Relaxed point defects in GaTaO4 (P2/c)

Each is one defect in a periodic cell, named by the atoms that it adds and removes. Nearby atoms may have rearranged, and its site needn't be the most stable one. Unless it was free, the lattice is the bulk crystal's, which may come from another functional.

One interstitial Ne atom (Ga16NeO64Ta16, charge +2), loosely relaxed in r2SCAN:
97
Lattice="9.1894 -5.5746 0.0668 -9.1894 -5.5746 -0.0668 -0.0199 -5.5746 -9.9317" pbc="T T T"
O -1.277 -14.567 -9.559
O -5.67 -11.784 -9.58
O -5.847 -8.991 -9.579
O -1.088 -11.789 -9.514
O 3.521 -11.773 -9.493
O -1.278 -9.001 -9.524
O 3.312 -8.991 -9.518
O -1.07 -6.186 -9.542
Ta -4.592 -10.163 -8.764
Ta -0.031 -15.691 -8.681
Ga -2.329 -13.051 -8.703
Ga 2.297 -13.038 -8.68
Ta -0.036 -10.148 -8.673
Ta 4.571 -10.133 -8.669
Ga 2.266 -7.458 -8.685
Ga -2.32 -7.434 -8.73
O -3.576 -11.788 -7.867
O -3.385 -8.973 -7.911
O 1.227 -14.543 -7.83
O 1.063 -11.77 -7.85
O 5.628 -11.77 -7.82
O 1.206 -8.988 -7.829
O 5.811 -8.981 -7.775
O 1.052 -6.185 -7.838
O -1.248 -13.32 -7.056
O -5.738 -10.568 -7.128
O -5.84 -7.751 -7.089
O 3.321 -7.754 -7.054
O -1.25 -7.71 -7.109
O -1.061 -4.948 -7.057
O -1.09 -10.544 -6.983
O 3.53 -10.521 -7.03
Ga -6.921 -9.275 -6.264
Ga -2.322 -9.162 -6.291
Ta -4.607 -6.559 -6.25
Ta 0.041 -12.183 -6.25
Ga 2.288 -9.269 -6.199
Ga 6.887 -9.271 -6.155
Ta -0.006 -6.583 -6.19
Ta 4.554 -6.629 -6.184
O -3.933 -10.316 -5.636
O 1.284 -13.324 -5.372
O 1.071 -10.526 -5.367
O -3.341 -7.703 -5.397
O 1.037 -4.957 -5.356
O 5.627 -10.5 -5.322
O 1.247 -7.74 -5.345
O 5.888 -7.639 -5.284
O -5.905 -8.987 -4.596
O 3.367 -8.978 -4.557
O -1.181 -8.943 -4.627
O -5.652 -6.208 -4.607
O -1.06 -6.217 -4.574
O -1.276 -3.475 -4.57
Ne -2.355 -10.864 -4.489
O 3.514 -6.213 -4.541
O -0.708 -12.036 -4.415
Ga -6.901 -7.453 -3.768
Ta -4.738 -10.157 -3.701
Ta 4.574 -10.168 -3.686
Ta 0.063 -10.105 -3.738
Ga -2.307 -7.477 -3.74
Ga 2.296 -7.461 -3.697
Ta -0.01 -4.602 -3.712
Ga 6.9 -7.574 -3.6
O -3.373 -9.045 -2.95
O 1.262 -8.985 -2.852
O -3.562 -6.234 -2.907
O 1.037 -6.22 -2.86
O 1.21 -3.403 -2.867
O 1.133 -11.738 -2.829
O 5.829 -9.037 -2.802
O 5.577 -6.26 -2.833
O -1.05 -10.529 -2.143
O -5.846 -7.777 -2.138
O -1.262 -7.753 -2.099
O 3.336 -7.756 -2.053
O -5.667 -4.971 -2.113
O -1.059 -4.967 -2.076
O 3.47 -4.959 -2.035
O -1.239 -2.182 -2.049
Ga -2.307 -9.288 -1.284
Ta -4.606 -6.625 -1.284
Ga 2.298 -9.275 -1.201
Ta -0.02 -6.599 -1.225
Ta 4.588 -6.618 -1.186
Ga -2.285 -3.721 -1.237
Ga 2.239 -3.685 -1.201
Ta -0.004 -0.984 -1.231
O 1.041 -10.514 -0.384
O -3.368 -7.769 -0.418
O 5.84 -7.759 -0.352
O 1.238 -7.74 -0.373
O -3.542 -4.977 -0.433
O 5.636 -4.959 -0.373
O 1.015 -4.947 -0.373
O 1.224 -2.155 -0.377

One interstitial Ne atom (Ga16NeO64Ta16, charge -2), loosely relaxed in r2SCAN:
97
Lattice="9.1894 -5.5746 0.0668 -9.1894 -5.5746 -0.0668 -0.0199 -5.5746 -9.9317" pbc="T T T"
O -1.275 -14.572 -9.554
O -5.665 -11.799 -9.617
O -5.856 -9.021 -9.56
O -1.257 -8.997 -9.569
O -1.073 -6.206 -9.556
O -1.084 -11.784 -9.516
O 3.513 -11.785 -9.468
O 3.335 -8.994 -9.518
Ga -2.339 -7.448 -8.763
Ta -0.048 -15.731 -8.686
Ga 2.302 -13.065 -8.685
Ga -2.354 -13.028 -8.685
Ta -4.579 -10.214 -8.714
Ta 0.004 -10.134 -8.708
Ta 4.578 -10.146 -8.668
Ga 2.325 -7.439 -8.634
O -3.362 -8.963 -7.954
O -3.558 -11.766 -7.909
O 1.074 -11.779 -7.883
O 1.201 -14.557 -7.843
O 5.638 -11.776 -7.82
O 1.24 -8.991 -7.849
O 5.828 -9.004 -7.799
O 1.016 -6.204 -7.831
O -1.248 -13.317 -7.072
O -5.722 -10.522 -7.129
O -1.018 -10.524 -7.064
O -5.843 -7.743 -7.1
O -1.249 -7.713 -7.135
O -1.088 -4.938 -7.056
O 3.538 -10.521 -7.026
O 3.344 -7.704 -7.014
Ta 0.022 -12.167 -6.26
Ga -6.931 -9.281 -6.288
Ga -2.252 -9.188 -6.307
Ta -4.604 -6.571 -6.26
Ga 2.352 -9.194 -6.218
Ga 6.853 -9.246 -6.155
Ta -0.019 -6.587 -6.192
Ta 4.593 -6.409 -6.017
O -3.549 -10.326 -5.592
O 1.257 -13.325 -5.392
O 1.105 -10.519 -5.381
O 1.204 -7.76 -5.361
O -3.328 -7.687 -5.416
O 1.006 -4.956 -5.366
O 5.62 -10.504 -5.333
O 5.861 -7.686 -5.311
O -0.902 -11.922 -4.575
O -5.912 -9.031 -4.644
O -1.105 -8.916 -4.638
O -5.65 -6.237 -4.613
O -1.086 -6.226 -4.568
O -1.263 -3.467 -4.583
O 3.334 -9.017 -4.525
O 3.31 -6.281 -4.478
Ta -4.716 -10.307 -3.914
Ne -2.328 -10.55 -3.78
Ta 0.068 -10.17 -3.768
Ga -6.9 -7.507 -3.799
Ta 4.575 -10.178 -3.688
Ga -2.352 -7.529 -3.729
Ga 2.219 -7.529 -3.66
Ga 6.895 -7.549 -3.675
Ta -0.026 -4.624 -3.707
O 1.091 -11.798 -2.874
O -3.476 -8.917 -2.852
O 5.51 -6.393 -2.867
O -3.547 -6.203 -2.92
O 0.992 -6.235 -2.853
O 1.209 -3.437 -2.874
O 1.25 -9.036 -2.842
O 5.843 -9.044 -2.843
O -5.891 -7.74 -2.141
O -1.262 -7.741 -2.089
O -5.658 -4.977 -2.128
O -1.079 -4.951 -2.074
O -1.246 -2.152 -2.1
O -0.947 -10.487 -2.041
O 3.295 -7.797 -2.011
O 3.5 -4.983 -2.008
Ga -2.344 -9.261 -1.287
Ta -4.591 -6.634 -1.308
Ga -2.327 -3.694 -1.25
Ga 2.313 -9.31 -1.179
Ta -0.033 -6.599 -1.209
Ta 4.52 -6.568 -1.229
Ga 2.304 -3.7 -1.231
Ta 0.02 -0.999 -1.247
O -3.552 -4.966 -0.461
O 1.077 -10.546 -0.355
O 1.221 -7.755 -0.374
O -3.356 -7.743 -0.387
O 5.826 -7.724 -0.387
O 1.045 -4.954 -0.409
O 5.651 -4.962 -0.36
O 1.244 -2.165 -0.364

One interstitial Ne atom (Ga16NeO64Ta16, charge +1, atomic moments summing to 0.9 μB), loosely relaxed in r2SCAN:
97
Lattice="9.1894 -5.5746 0.0668 -9.1894 -5.5746 -0.0668 -0.0199 -5.5746 -9.9317" pbc="T T T"
O -1.278 -14.58 -9.558
O -5.661 -11.775 -9.57
O -5.84 -8.999 -9.569
O -1.069 -6.183 -9.553
O -1.085 -11.799 -9.529
O 3.509 -11.779 -9.484
O -1.258 -9.004 -9.539
O 3.311 -8.992 -9.518
Ta -4.551 -10.159 -8.786
Ta -0.024 -15.714 -8.685
Ga -2.321 -13.059 -8.711
Ga 2.283 -13.04 -8.664
Ta -0.029 -10.166 -8.674
Ta 4.566 -10.14 -8.667
Ga 2.256 -7.455 -8.689
Ga -2.298 -7.427 -8.736
O -3.575 -11.801 -7.877
O -3.357 -8.973 -7.922
O 1.24 -14.563 -7.831
O 1.045 -11.78 -7.846
O 5.636 -11.772 -7.821
O 1.211 -8.996 -7.833
O 5.802 -8.986 -7.774
O 1.059 -6.186 -7.835
O -1.253 -13.34 -7.071
O -5.66 -10.523 -7.06
O 3.315 -7.757 -7.065
O -5.829 -7.75 -7.089
O -1.236 -7.704 -7.118
O -1.055 -4.954 -7.058
O -1.094 -10.538 -7.015
O 3.531 -10.526 -7.028
Ga -6.925 -9.247 -6.25
Ga -2.283 -9.159 -6.307
Ta -4.6 -6.564 -6.253
Ta 0.003 -12.195 -6.218
Ga 2.285 -9.28 -6.203
Ga 6.894 -9.29 -6.16
Ta 4.566 -6.665 -6.196
Ta 0.009 -6.584 -6.198
O -3.901 -10.354 -5.685
O 1.272 -13.33 -5.367
O 1.071 -10.537 -5.371
O -3.339 -7.728 -5.4
O 1.265 -7.739 -5.355
O 1.051 -4.959 -5.354
O 5.635 -10.508 -5.323
O 5.88 -7.663 -5.291
O -5.896 -9 -4.578
O 3.373 -8.986 -4.564
O -1.149 -8.922 -4.645
O -5.646 -6.218 -4.608
O -1.054 -6.216 -4.583
O -1.262 -3.468 -4.58
O -0.854 -11.962 -4.51
O 3.532 -6.222 -4.543
Ne -2.462 -10.645 -4.226
Ga -6.921 -7.446 -3.771
Ta -4.768 -10.169 -3.66
Ta 4.586 -10.169 -3.683
Ta 0.06 -10.138 -3.748
Ga -2.304 -7.475 -3.746
Ga 2.299 -7.478 -3.699
Ta -0.005 -4.604 -3.717
Ga 6.914 -7.546 -3.63
O -3.435 -9 -2.904
O 1.262 -9.003 -2.863
O -3.558 -6.233 -2.907
O 1.043 -6.23 -2.868
O 1.204 -3.407 -2.861
O 1.103 -11.746 -2.842
O 5.846 -9.031 -2.821
O 5.54 -6.294 -2.813
O -1.053 -10.516 -2.132
O -5.868 -7.759 -2.129
O -1.265 -7.754 -2.103
O -5.644 -4.96 -2.111
O -1.055 -4.972 -2.088
O -1.244 -2.167 -2.069
O 3.329 -7.76 -2.046
O 3.445 -4.956 -2.026
Ga -2.316 -9.281 -1.277
Ta -4.615 -6.618 -1.289
Ga -2.262 -3.714 -1.253
Ta 0.001 -0.974 -1.25
Ga 2.302 -9.28 -1.203
Ta -0.015 -6.602 -1.231
Ta 4.586 -6.638 -1.163
Ga 2.22 -3.673 -1.195
O 1.05 -10.515 -0.386
O -3.373 -7.761 -0.412
O 1.236 -7.75 -0.373
O -3.519 -4.969 -0.439
O 1.022 -4.958 -0.381
O 5.622 -4.965 -0.376
O 1.22 -2.149 -0.377
O 5.842 -7.774 -0.346

One interstitial Ne atom (Ga32NeO128Ta32), relaxed in r2SCAN:
193
Lattice="-9.1695 0 9.865 9.2093 0 9.9985 -9.1894 11.1492 -0.0668" pbc="T T T"
Ta 0 1.009 1.243
Ga -2.301 3.691 1.223
Ta -4.594 6.578 1.207
Ga -6.889 9.273 1.19
O -7.952 7.751 2.027
O -8.135 10.523 2.02
O -3.351 2.161 2.06
O -3.547 4.944 2.059
O -5.69 6.202 2.803
O -5.835 8.994 2.84
O -1.047 0.632 2.874
O -1.231 3.401 2.855
Ga -2.3 1.888 3.696
Ta -4.599 4.595 3.693
Ga -6.906 7.465 3.658
Ta -9.186 10.15 3.654
O -3.539 0.643 4.536
O -3.334 3.446 4.544
O -8.137 6.213 4.507
O -3.666 6.276 4.465
O -7.944 8.997 4.513
O 1.066 0.629 4.572
O 1.299 3.396 4.561
O -3.328 8.993 4.553
O -1.245 2.124 5.34
O -5.827 2.166 5.318
O -5.684 4.96 5.317
O -10.427 7.733 5.284
O -5.876 7.743 5.323
O -10.225 10.511 5.293
O -5.631 10.51 5.327
O -0.886 4.802 5.369
Ta -9.186 6.578 6.144
Ga -11.473 9.264 6.124
Ta -4.592 0.999 6.174
Ta 0.021 0.998 6.206
Ta 4.613 1.003 6.248
Ga -2.284 3.615 6.191
Ga -6.893 3.683 6.165
Ga 2.325 3.682 6.218
Ne -2.286 6.173 6.176
Ta -4.683 6.591 6.195
Ta 0.111 6.591 6.187
Ga -6.903 9.283 6.16
Ga -2.283 9.269 6.19
O -3.324 2.124 7.04
O -7.942 2.152 7
O -3.677 4.806 7.015
O -8.134 4.944 6.995
O -12.522 7.734 6.963
O -7.953 7.744 7.003
O -12.723 10.512 6.954
O -8.132 10.528 6.991
O -3.525 10.532 7.025
O 1.257 2.166 7.062
O 1.114 4.959 7.066
O -3.46 7.81 7.08
O -5.634 0.63 7.809
O -1.03 0.641 7.844
O -5.866 3.397 7.82
O -1.235 3.441 7.837
O -10.233 6.208 7.778
O -5.68 6.205 7.819
O -10.421 8.998 7.77
O -5.862 9.012 7.806
O -1.24 8.993 7.829
O 3.559 0.632 7.877
O 3.373 3.413 7.863
O -0.914 6.271 7.907
Ga -6.888 1.88 8.643
Ta -9.178 4.575 8.633
Ga -11.472 7.461 8.609
Ta -13.763 10.149 8.592
Ta -4.578 10.134 8.649
Ta -9.182 10.155 8.63
Ga -2.271 1.884 8.685
Ga 2.312 1.891 8.707
Ta -4.601 4.535 8.679
Ta 0.029 4.594 8.687
Ga -6.902 7.478 8.652
Ga -2.285 7.479 8.682
O -12.716 6.208 9.436
O -12.518 8.994 9.445
O -8.123 0.629 9.472
O -3.522 0.631 9.507
O 1.068 0.637 9.543
O -7.942 3.415 9.491
O -3.338 3.4 9.526
O 1.268 3.426 9.548
O -8.136 6.216 9.476
O -3.532 6.197 9.481
O -7.939 9.001 9.493
O -3.332 8.998 9.534
O 1.265 8.994 9.54
O 5.662 0.63 9.565
O 5.858 3.417 9.58
O 1.115 6.202 9.574
O -10.417 2.157 10.248
O -14.998 7.75 10.219
O -14.813 10.523 10.227
O -5.819 2.161 10.28
O -1.22 2.159 10.321
O 3.37 2.162 10.347
O -10.226 4.948 10.269
O -1.024 4.943 10.321
O -5.644 4.955 10.31
O -10.414 7.731 10.252
O -5.821 7.739 10.28
O -1.222 7.737 10.32
O -10.227 10.526 10.258
O -5.622 10.519 10.287
O -1.027 10.52 10.326
O 3.569 4.944 10.352
Ta -4.569 1.008 11.138
Ga -6.867 3.687 11.124
Ta -9.17 6.581 11.12
Ta -4.57 6.581 11.127
Ga -11.467 9.269 11.083
Ga -6.869 9.273 11.123
Ta 0.026 1.003 11.184
Ta 4.613 1.004 11.196
Ga -2.267 3.69 11.158
Ga 2.32 3.697 11.189
Ta 0.023 6.578 11.173
Ga -2.271 9.267 11.161
O -8.093 4.955 11.937
O -12.518 7.74 11.922
O -12.711 10.519 11.921
O -7.918 2.16 11.966
O -3.322 2.156 11.998
O 1.269 2.163 12.031
O -3.512 4.947 11.978
O 1.069 4.944 12.026
O -7.919 7.74 11.966
O -3.325 7.732 11.993
O -8.117 10.519 11.96
O -3.512 10.526 11.988
O -10.408 8.998 12.71
O -5.614 0.627 12.774
O -1.023 0.629 12.815
O 3.57 0.638 12.837
O -5.794 3.412 12.757
O -1.218 3.417 12.801
O 3.369 3.427 12.831
O -10.208 6.197 12.767
O -5.604 6.215 12.77
O -1.024 6.209 12.809
O -5.8 9.001 12.754
O -1.221 8.993 12.8
Ga -6.849 1.878 13.603
Ga -2.269 1.885 13.641
Ta -9.135 4.535 13.567
Ta -4.559 4.575 13.614
Ga -11.458 7.483 13.558
Ga -6.838 7.477 13.593
Ga -2.27 7.462 13.636
Ta -13.755 10.148 13.557
Ta -9.161 10.134 13.597
Ta -4.557 10.156 13.616
Ga 2.325 1.892 13.672
Ta 0.025 4.574 13.659
O -8.059 6.204 14.427
O -7.877 9.012 14.44
O -3.515 0.631 14.471
O 1.08 0.632 14.503
O -3.318 3.42 14.478
O 1.267 3.415 14.518
O -3.507 6.208 14.468
O -3.318 8.999 14.476
O -5.796 2.15 15.247
O -5.788 7.742 15.243
O -10.276 7.813 15.163
O -10.214 10.534 15.222
O -1.216 2.163 15.282
O -5.603 4.942 15.252
O -1.023 4.945 15.293
O -5.607 10.528 15.255
Ta 0.028 1.004 16.132
Ga -2.263 3.691 16.123
Ta -4.554 6.577 16.102
Ga -6.837 9.281 16.086
O -7.864 7.741 16.924
O -8.107 10.511 16.919
O -3.313 2.163 16.963
O -3.505 4.945 16.952
O -5.601 6.211 17.738
O -5.796 8.996 17.732
O -1.015 0.631 17.774
O -1.21 3.42 17.769
Ga -2.262 1.886 18.605
Ta -4.555 4.573 18.585
Ga -6.833 7.463 18.587
Ta -9.154 10.148 18.554
